Relaxed structures: R-3m Bi(0001) on P-3m1 SrMg2As2(0001)

7 cells of Bi(0001) on 7 of SrMg2As2(0001), with [14-50] along [5-4-10]; the film is strained by −2.7% and −2.7% in the plane and +4.0% along its normal. The learned potential PET-MAD placed the film on the substrate, for up to three pairs of terminations. DFT then relaxed up to 6 Å on each side of the interface, with the rest of the substrate held and the rest of the film rigid, and the same atoms of each slab alone.

The interface (As42Bi42Mg42Sr21), relaxed in r2SCAN+rVV10:
147
Lattice="-2.201 11.4367 0 -8.804 -7.6245 0 0 0 46.08" pbc="T T F"
Mg -8.808 -2.538 6.52
Mg -4.406 -2.538 6.52
Mg -6.607 1.274 6.52
Mg -2.205 1.274 6.52
Mg -8.808 5.087 6.52
Mg -4.406 5.087 6.52
Mg -2.205 8.899 6.52
As -8.807 -5.081 7.106
As -6.606 -1.269 7.106
As -2.204 -1.269 7.106
As -8.807 2.544 7.106
As -4.405 2.544 7.106
As -6.606 6.356 7.106
As -2.204 6.356 7.106
Sr -8.803 -7.62 9.117
Sr -6.602 -3.808 9.117
Sr -8.803 0.004 9.117
Sr -4.401 0.004 9.117
Sr -6.602 3.816 9.117
Sr -2.2 3.816 9.117
Sr -4.401 7.629 9.117
As -8.804 -2.542 11.036
As -4.402 -2.541 11.036
As -6.603 1.271 11.036
As -2.201 1.271 11.036
As -8.804 5.083 11.036
As -4.402 5.083 11.036
As -2.201 8.895 11.036
Mg -8.804 -5.083 11.843
Mg -6.603 -1.271 11.843
Mg -2.201 -1.271 11.843
Mg -8.804 2.542 11.843
Mg -4.402 2.541 11.843
Mg -6.603 6.354 11.843
Mg -2.201 6.354 11.843
Mg -8.804 -2.542 13.741
Mg -4.402 -2.541 13.741
Mg -6.603 1.271 13.741
Mg -2.201 1.271 13.741
Mg -8.804 5.083 13.741
Mg -4.402 5.083 13.741
Mg -2.201 8.895 13.741
As -8.804 -5.083 14.548
As -6.603 -1.271 14.548
As -2.201 -1.271 14.548
As -8.804 2.542 14.548
As -4.402 2.541 14.548
As -6.603 6.354 14.548
As -2.201 6.354 14.548
Sr -6.603 -3.812 16.486
Sr -8.804 0 16.486
Sr -4.402 0 16.486
Sr 0 0 16.486
Sr -6.603 3.812 16.486
Sr -2.201 3.812 16.486
Sr -4.402 7.625 16.486
As -8.804 -2.542 18.425
As -4.402 -2.541 18.425
As -6.603 1.271 18.425
As -2.201 1.271 18.425
As -8.804 5.083 18.425
As -4.402 5.083 18.425
As -2.201 8.895 18.425
Mg -8.804 -5.083 19.231
Mg -6.603 -1.271 19.231
Mg -2.201 -1.271 19.231
Mg -8.804 2.542 19.231
Mg -4.402 2.541 19.231
Mg -6.603 6.354 19.231
Mg -2.201 6.354 19.231
Mg -8.804 -2.542 21.13
Mg -4.402 -2.541 21.13
Mg -6.603 1.271 21.13
Mg -2.201 1.271 21.13
Mg -8.804 5.083 21.13
Mg -4.402 5.083 21.13
Mg -2.201 8.895 21.13
As -8.803 -5.085 21.94
As -6.601 -1.271 21.946
As -2.201 -1.273 21.947
As -8.804 2.541 21.941
As -4.403 2.54 21.939
As -6.605 6.354 21.947
As -2.201 6.355 21.939
Sr -6.617 -3.817 23.872
Sr -8.805 0.001 23.866
Sr -4.4 0.012 23.872
Sr -11.003 3.81 23.866
Sr -6.606 3.808 23.866
Sr -2.202 3.811 23.867
Sr -4.393 7.614 23.872
As -8.809 -2.533 25.836
As -2.19 1.266 25.834
As -4.411 5.071 25.836
As -4.404 -2.543 25.885
As -6.599 1.286 25.89
As -8.822 5.076 25.892
As -2.19 8.879 25.889
Mg -8.821 -5.073 26.543
Mg -6.629 -1.263 26.517
Mg -2.181 -1.257 26.517
Mg -4.384 2.544 26.544
Mg -6.6 6.326 26.515
Mg -2.206 6.331 26.544
Mg -8.805 2.537 26.56
Bi -7.873 0.026 29.235
Bi -7.123 4.573 29.224
Bi -2.635 10.574 29.239
Bi -4.403 -2.568 29.374
Bi -8.517 -4.207 29.488
Bi -3.779 1.806 29.488
Bi -3.144 6.14 29.487
Bi -8.806 2.52 30.732
Bi -5.95 -4.635 31.038
Bi -5.428 -0.203 31.045
Bi -9.419 -1.821 31.117
Bi -1.263 1.397 31.123
Bi -4.756 4.162 31.118
Bi -4.05 8.569 31.052
Bi -6.938 -2.205 33.618
Bi -2.86 -0.574 33.62
Bi -6.323 2.149 33.607
Bi -2.227 3.786 33.609
Bi -9.766 4.871 33.608
Bi -5.686 6.516 33.618
Bi -1.599 8.151 33.608
Bi -8.514 -4.201 35.276
Bi -4.427 -2.567 35.276
Bi -7.885 0.156 35.276
Bi -3.798 1.79 35.276
Bi -7.257 4.513 35.276
Bi -3.169 6.146 35.276
Bi -2.54 10.503 35.276
Bi -6.006 -4.566 37.883
Bi -9.464 -1.843 37.883
Bi -5.377 -0.21 37.883
Bi -1.289 1.424 37.883
Bi -8.836 2.513 37.883
Bi -4.748 4.147 37.883
Bi -4.119 8.504 37.883
Bi -6.947 -2.206 39.543
Bi -2.859 -0.572 39.543
Bi -6.318 2.151 39.543
Bi -2.231 3.785 39.543
Bi -9.777 4.874 39.543
Bi -5.689 6.508 39.543
Bi -1.602 8.142 39.543

The strained slab of R-3m Bi(0001) alone (Bi42), relaxed in r2SCAN+rVV10:
42
Lattice="-2.201 11.4367 0 -8.804 -7.6245 0 0 0 24" pbc="T T F"
Bi -8.508 -4.197 6.903
Bi -4.421 -2.563 6.903
Bi -7.879 0.16 6.903
Bi -3.792 1.794 6.903
Bi -7.25 4.517 6.903
Bi -3.163 6.15 6.903
Bi -2.534 10.507 6.903
Bi -5.991 -4.559 8.567
Bi -9.45 -1.836 8.567
Bi -5.362 -0.202 8.567
Bi -1.275 1.431 8.567
Bi -8.821 2.521 8.567
Bi -4.734 4.154 8.567
Bi -4.105 8.511 8.567
Bi -6.937 -2.208 11.177
Bi -2.85 -0.574 11.177
Bi -6.308 2.149 11.177
Bi -2.221 3.783 11.177
Bi -9.767 4.872 11.177
Bi -5.679 6.506 11.177
Bi -1.592 8.14 11.177
Bi -8.508 -4.202 12.829
Bi -4.42 -2.568 12.829
Bi -7.879 0.154 12.829
Bi -3.792 1.788 12.829
Bi -7.25 4.511 12.829
Bi -3.163 6.145 12.829
Bi -2.534 10.502 12.829
Bi -5.999 -4.568 15.437
Bi -9.458 -1.845 15.437
Bi -5.371 -0.211 15.437
Bi -1.283 1.423 15.437
Bi -8.829 2.512 15.437
Bi -4.742 4.146 15.437
Bi -4.113 8.503 15.437
Bi -6.941 -2.207 17.097
Bi -2.853 -0.573 17.097
Bi -6.312 2.15 17.097
Bi -2.224 3.784 17.097
Bi -9.771 4.873 17.097
Bi -5.683 6.507 17.097
Bi -1.595 8.141 17.097
